Relaxed structures: Pm-3m TbMg(100) on C2/m CuAl(001)

5 cells of TbMg(100) on 3 of CuAl(001), with [02-1] along [1-30]; the film is strained by +1.7% and −0.4% in the plane and −0.7% along its normal. The learned potential PET-MAD placed the film on the substrate, for up to three pairs of terminations. DFT then relaxed up to 6 Å on each side of the interface, with the rest of the substrate held and the rest of the film rigid, and the same atoms of each slab alone.

The interface (45 Al, 45 Cu, 20 Mg and 20 Tb atoms), relaxed in r2SCAN+rVV10:
130
Lattice="6.0933 5.966 0 -6.0933 5.966 0 0 0 44.8" pbc="T T F"
Cu -0.007 0.29 7.302
Cu -2.038 6.256 7.302
Cu 2.024 6.256 7.302
Al -4.069 7.652 7.296
Al -0.007 7.652 7.296
Al 4.055 7.652 7.296
Al -4.068 4.882 7.441
Al -0.006 4.882 7.441
Al 4.056 4.882 7.441
Cu -0.005 2.494 8.446
Cu -2.036 8.46 8.446
Cu 2.026 8.46 8.446
Cu -2.036 4.038 8.493
Cu 2.026 4.038 8.493
Cu -0.005 10.004 8.493
Al 0 0.186 9.789
Al -2.031 6.152 9.789
Al 2.031 6.152 9.789
Al -2.032 2.207 10.033
Al 2.03 2.207 10.033
Al -0.001 8.173 10.033
Al -4.066 4.18 10.279
Al -0.004 4.18 10.279
Al 4.058 4.18 10.279
Cu -0.001 1.933 11.528
Cu -4.064 6.29 11.494
Cu -0.002 6.29 11.494
Cu 4.061 6.29 11.494
Cu -2.033 7.899 11.528
Cu 2.03 7.899 11.528
Al -2.031 2.684 12.835
Al 2.031 2.684 12.835
Cu -4.062 4.128 12.809
Cu 0 4.128 12.809
Cu 4.062 4.128 12.809
Al -2.031 5.571 12.783
Al 2.031 5.571 12.783
Al 0 8.65 12.835
Al 0 11.537 12.783
Cu -4.062 6.315 14.087
Cu 0 6.315 14.087
Cu 4.062 6.315 14.087
Cu 0 1.987 14.155
Cu -2.031 7.953 14.155
Cu 2.031 7.953 14.155
Al -4.062 4.069 15.398
Al 0 4.069 15.398
Al 4.062 4.069 15.398
Al 0 0.113 15.614
Al -2.031 6.079 15.614
Al 2.031 6.079 15.614
Al -2.031 2.123 15.829
Al 2.031 2.123 15.829
Al 0 8.088 15.829
Cu -2.031 4.204 17.074
Cu 2.031 4.204 17.074
Cu -4.062 5.842 17.141
Cu 0 5.842 17.141
Cu 4.062 5.842 17.141
Cu 0 10.17 17.074
Cu -2.034 2.062 18.437
Cu 2.017 2.059 18.399
Al -0.02 3.522 18.444
Cu 0.011 8.026 18.422
Al -2.027 9.48 18.404
Al 2.038 9.497 18.441
Al -0.003 0.596 18.459
Al -2.032 6.582 18.459
Al 2.034 6.583 18.453
Cu 2.016 4.253 19.641
Cu -2.043 4.274 19.735
Cu 0.014 10.178 19.707
Cu -4.062 5.898 19.782
Cu 0.005 5.892 19.768
Cu 4.057 5.877 19.765
Al 1.972 2.088 20.998
Al -2.019 2.049 21.079
Al 0.129 7.958 21.096
Al 3.983 3.952 21.227
Al -0.025 0.039 21.398
Al -4.074 4.07 21.388
Al -0.026 4.106 21.378
Al -2.02 6.158 21.419
Al 2.059 5.911 21.458
Cu -0.029 2.086 22.588
Cu -0.066 9.837 22.599
Cu -2.118 4.034 22.741
Cu 2.248 7.941 22.738
Cu 1.947 3.719 22.941
Cu -1.895 8.188 22.863
Tb 4.059 5.591 23.831
Tb -4.021 6.595 23.786
Tb 0.028 6.121 23.865
Tb 1.379 9.458 24.782
Tb -1.193 2.736 24.873
Mg -1.563 8.441 25.75
Mg 1.662 3.769 25.842
Mg 0.069 0.118 26.347
Mg -2.439 5.181 26.269
Mg 2.514 7.01 26.257
Tb 0.047 6.082 27.978
Tb -1.192 2.567 28.124
Tb 3.792 4.83 28.114
Tb -3.669 7.349 28.141
Tb 1.283 9.588 28.106
Mg 0.052 0.12 29.946
Mg 1.27 3.699 29.946
Mg -2.386 4.893 29.946
Mg 2.489 7.279 29.946
Mg -1.167 8.472 29.946
Tb -1.167 2.506 31.827
Tb 3.708 4.893 31.827
Tb 0.052 6.086 31.827
Tb -3.604 7.279 31.827
Tb 1.27 9.665 31.827
Mg 0.053 0.119 33.69
Mg 1.272 3.699 33.69
Mg -2.384 4.892 33.69
Mg 2.491 7.278 33.69
Mg -1.165 8.471 33.69
Tb -1.167 2.505 35.592
Tb 3.707 4.891 35.592
Tb 0.051 6.084 35.592
Tb -3.605 7.277 35.592
Tb 1.27 9.664 35.592
Mg 0.053 0.116 37.527
Mg 1.272 3.696 37.527
Mg -2.384 4.889 37.527
Mg 2.49 7.276 37.527
Mg -1.166 8.469 37.527

The strained slab of Pm-3m TbMg(100) alone (20 Mg and 20 Tb atoms), relaxed in r2SCAN+rVV10:
40
Lattice="6.0933 5.966 0 -6.0933 5.966 0 0 0 26.88" pbc="T T F"
Tb -1.183 2.497 7
Tb 3.691 4.884 7
Tb 0.035 6.077 7
Tb -3.621 7.27 7
Tb 1.254 9.656 7
Mg 0.035 0.111 8.765
Mg 1.254 3.69 8.765
Mg -2.402 4.883 8.765
Mg 2.473 7.27 8.765
Mg -1.183 8.463 8.765
Tb -1.184 2.497 10.587
Tb 3.691 4.884 10.587
Tb 0.035 6.077 10.587
Tb -3.621 7.27 10.587
Tb 1.254 9.656 10.587
Mg 0.035 0.111 12.447
Mg 1.254 3.69 12.447
Mg -2.402 4.883 12.447
Mg 2.472 7.27 12.447
Mg -1.184 8.463 12.447
Tb -1.184 2.497 14.328
Tb 3.691 4.883 14.328
Tb 0.035 6.077 14.328
Tb -3.621 7.27 14.328
Tb 1.254 9.656 14.328
Mg 0.037 0.11 16.191
Mg 1.255 3.689 16.191
Mg -2.401 4.883 16.191
Mg 2.474 7.269 16.191
Mg -1.182 8.462 16.191
Tb -1.184 2.495 18.093
Tb 3.691 4.882 18.093
Tb 0.035 6.075 18.093
Tb -3.621 7.268 18.093
Tb 1.253 9.655 18.093
Mg 0.036 0.107 20.028
Mg 1.255 3.687 20.028
Mg -2.401 4.88 20.028
Mg 2.474 7.266 20.028
Mg -1.182 8.46 20.028

The interface (45 Al, 45 Cu, 20 Mg and 20 Tb atoms), relaxed in r2SCAN+rVV10:
130
Lattice="6.0933 5.966 0 -6.0933 5.966 0 0 0 44.8" pbc="T T F"
Al -0.003 0.045 7.245
Al -2.034 6.011 7.245
Al 2.028 6.011 7.245
Al -2.037 2.29 7.254
Al 2.025 2.29 7.254
Al -0.006 8.256 7.254
Al -4.069 4.137 7.609
Al -0.007 4.137 7.609
Al 4.056 4.137 7.609
Cu -0.003 1.963 8.845
Cu -4.064 6.32 8.809
Cu -0.002 6.32 8.809
Cu 4.061 6.32 8.809
Cu -2.034 7.929 8.845
Cu 2.028 7.929 8.845
Al -2.033 5.584 10.119
Al 2.029 5.584 10.119
Al -0.002 11.55 10.119
Al -2.033 2.708 10.155
Al 2.029 2.708 10.155
Cu -4.066 4.15 10.185
Cu -0.004 4.15 10.185
Cu 4.058 4.15 10.185
Al -0.002 8.674 10.155
Cu -4.064 6.332 11.445
Cu -0.002 6.332 11.445
Cu 4.06 6.332 11.445
Cu -0.002 1.979 11.468
Cu -2.033 7.945 11.468
Cu 2.029 7.945 11.468
Al -4.062 4.069 12.716
Al 0 4.069 12.716
Al 4.062 4.069 12.716
Al 0 0.113 12.931
Al -2.031 6.079 12.931
Al 2.031 6.079 12.931
Al -2.031 2.123 13.147
Al 2.031 2.123 13.147
Al 0 8.088 13.147
Cu -2.031 4.204 14.391
Cu 2.031 4.204 14.391
Cu 0 10.17 14.391
Cu -4.062 5.842 14.458
Cu 0 5.842 14.458
Cu 4.062 5.842 14.458
Cu -2.031 2.064 15.736
Cu 2.031 2.064 15.736
Al 0 3.508 15.71
Cu 0 8.03 15.736
Al -2.031 9.474 15.71
Al 2.031 9.474 15.71
Al 0 0.62 15.762
Al -2.031 6.586 15.762
Al 2.031 6.586 15.762
Cu -2.031 4.252 17.014
Cu 2.031 4.252 17.014
Cu 0 10.218 17.014
Cu -4.062 5.889 17.081
Cu 0 5.889 17.081
Cu 4.062 5.889 17.081
Al 2.02 1.997 18.318
Al 0.035 7.962 18.326
Al -2.045 2.002 18.354
Al -0.032 4.013 18.548
Al 4.06 3.997 18.518
Al -4.046 4.021 18.577
Al -0.013 0.034 18.824
Al -2.018 6.001 18.821
Al 2.036 6.001 18.82
Cu -0.038 2.123 19.992
Cu 1.987 3.784 20.014
Cu -1.983 8.103 19.983
Cu 2.065 8.09 20.046
Cu 0.023 9.759 20.02
Cu -2.058 3.776 20.128
Al -4.026 7.513 21.238
Al 4.023 4.405 21.264
Al -0.036 4.461 21.383
Al 0.028 7.436 21.352
Al -4.063 4.483 21.499
Cu 2.024 5.875 21.479
Cu -2.033 6.033 21.456
Al 4.066 7.422 21.512
Cu -0.001 11.92 21.521
Cu 0.027 2.248 22.529
Cu -0.017 9.651 22.556
Cu 2.077 8.039 22.671
Cu 1.967 3.662 22.802
Cu -2.106 3.965 22.823
Cu -1.966 8.24 22.758
Tb 0.022 5.928 24.021
Tb -3.929 6.633 24.02
Tb 3.976 5.2 24.058
Tb -1.278 2.432 24.832
Tb 1.383 9.415 24.817
Mg 1.536 3.577 25.97
Mg -1.457 8.289 25.975
Mg -2.365 4.959 26.307
Mg -6.048 5.923 26.434
Mg 2.451 6.903 26.361
Tb 0.03 5.929 28.06
Tb -3.664 7.174 28.148
Tb -1.182 2.421 28.152
Tb 3.751 4.678 28.164
Tb 1.266 9.439 28.152
Mg 1.259 3.541 29.988
Mg -2.397 4.734 29.988
Mg -6.053 5.928 29.988
Mg 2.478 7.121 29.988
Mg -1.178 8.314 29.988
Tb -1.178 2.348 31.869
Tb 3.697 4.734 31.869
Tb 0.041 5.928 31.869
Tb -3.615 7.121 31.869
Tb 1.259 9.507 31.869
Mg 1.261 3.54 33.732
Mg -2.395 4.734 33.732
Mg -6.051 5.927 33.732
Mg 2.48 7.12 33.732
Mg -1.176 8.313 33.732
Tb -1.179 2.346 35.634
Tb 3.696 4.733 35.634
Tb 0.04 5.926 35.634
Tb -3.616 7.119 35.634
Tb 1.259 9.505 35.634
Mg 1.261 3.538 37.569
Mg -2.395 4.731 37.569
Mg -6.051 5.924 37.569
Mg 2.479 7.117 37.569
Mg -1.177 8.31 37.569

The interface (45 Al, 45 Cu, 20 Mg and 20 Tb atoms), relaxed in r2SCAN+rVV10:
130
Lattice="6.0933 5.966 0 -6.0933 5.966 0 0 0 44.8" pbc="T T F"
Cu -0.001 2.421 7.059
Cu -2.035 4.031 7.106
Cu 2.027 4.031 7.106
Cu -2.032 8.387 7.059
Cu 2.03 8.387 7.059
Cu -0.004 9.997 7.106
Al -0.003 0.181 8.185
Al -2.034 6.147 8.185
Al 2.028 6.147 8.185
Al -2.033 2.011 8.257
Al 2.029 2.011 8.257
Al -0.002 7.977 8.257
Al -4.068 4.26 8.595
Al -0.006 4.26 8.595
Al 4.056 4.26 8.595
Cu -0.002 1.959 9.922
Cu -4.064 6.312 9.925
Cu -0.002 6.312 9.925
Cu 4.061 6.312 9.925
Cu -2.034 7.925 9.922
Cu 2.029 7.925 9.922
Al -2.031 5.558 11.146
Al 2.031 5.558 11.146
Al 0 11.524 11.146
Al -2.032 2.704 11.198
Al 2.03 2.704 11.198
Cu -4.065 4.131 11.187
Cu -0.003 4.131 11.187
Cu 4.059 4.131 11.187
Al -0.001 8.67 11.198
Cu 0 1.987 12.52
Cu -4.062 6.315 12.452
Cu 0 6.315 12.452
Cu 4.062 6.315 12.452
Cu -2.031 7.953 12.52
Cu 2.031 7.953 12.52
Al -4.062 4.069 13.764
Al 0 4.069 13.764
Al 4.062 4.069 13.764
Al 0 0.113 13.979
Al -2.031 6.079 13.979
Al 2.031 6.079 13.979
Al -2.031 2.123 14.195
Al 2.031 2.123 14.195
Al 0 8.088 14.195
Cu -2.031 4.204 15.439
Cu 2.031 4.204 15.439
Cu 0 10.17 15.439
Cu -4.062 5.842 15.507
Cu 0 5.842 15.507
Cu 4.062 5.842 15.507
Al 0 0.62 16.81
Cu -2.031 2.064 16.785
Cu 2.031 2.064 16.785
Al 0 3.508 16.759
Al -2.031 6.586 16.81
Al 2.031 6.586 16.81
Cu 0 8.03 16.785
Al -2.031 9.474 16.759
Al 2.031 9.474 16.759
Cu -2.037 4.229 18.046
Cu 2.05 4.211 18.102
Cu -4.052 5.835 18.146
Cu -0.001 5.824 18.135
Cu 4.028 5.829 18.125
Cu -0.006 10.227 18.082
Al 3.545 8.04 19.185
Al -3.856 7.969 19.405
Al 0.034 8.015 19.417
Al -0.066 0.458 19.517
Al -0.037 3.755 19.599
Al -1.952 5.96 19.728
Al 1.884 5.91 19.843
Al -1.77 10.184 19.964
Al 1.709 10.251 20.049
Cu -2.14 3.568 21.104
Cu -1.947 8.005 21.091
Cu 2.142 3.663 21.206
Cu 1.951 8.003 21.158
Cu 0.313 2.054 21.393
Al 4.172 7.047 21.722
Cu 0.112 11.613 21.79
Cu -0.023 9.28 21.851
Cu -2.138 5.762 22.102
Al -0.14 4.261 22.344
Cu 2.031 5.792 22.285
Al 4.031 4.543 22.741
Al -0.015 6.945 22.655
Al -4.1 4.367 22.829
Al -3.673 7.534 22.809
Tb 2.658 7.693 24.375
Tb 0.138 0.509 24.469
Tb 1.671 4.069 24.644
Tb -1.922 5.295 24.755
Tb -0.84 8.839 24.793
Mg -3.422 7.564 26.447
Mg 1.635 10.106 26.428
Mg -0.883 2.821 26.508
Mg 3.971 5.328 26.505
Mg 0.443 6.469 26.546
Tb 0.346 0.438 28.321
Tb 1.565 4.035 28.317
Tb -2.06 5.279 28.333
Tb 2.772 7.692 28.293
Tb -0.909 8.835 28.292
Mg -0.874 2.87 30.162
Mg 4 5.256 30.162
Mg 0.344 6.449 30.162
Mg -3.312 7.643 30.162
Mg 1.563 10.029 30.162
Tb 0.344 0.483 32.043
Tb 1.563 4.063 32.043
Tb -2.093 5.256 32.043
Tb 2.782 7.643 32.043
Tb -0.874 8.836 32.043
Mg -0.873 2.869 33.906
Mg 4.002 5.255 33.906
Mg 0.346 6.449 33.906
Mg -3.31 7.642 33.906
Mg 1.565 10.028 33.906
Tb 0.344 0.482 35.808
Tb 1.563 4.061 35.808
Tb -2.093 5.254 35.808
Tb 2.781 7.641 35.808
Tb -0.875 8.834 35.808
Mg -0.873 2.866 37.743
Mg 4.002 5.253 37.743
Mg 0.346 6.446 37.743
Mg -3.31 7.639 37.743
Mg 1.564 10.025 37.743
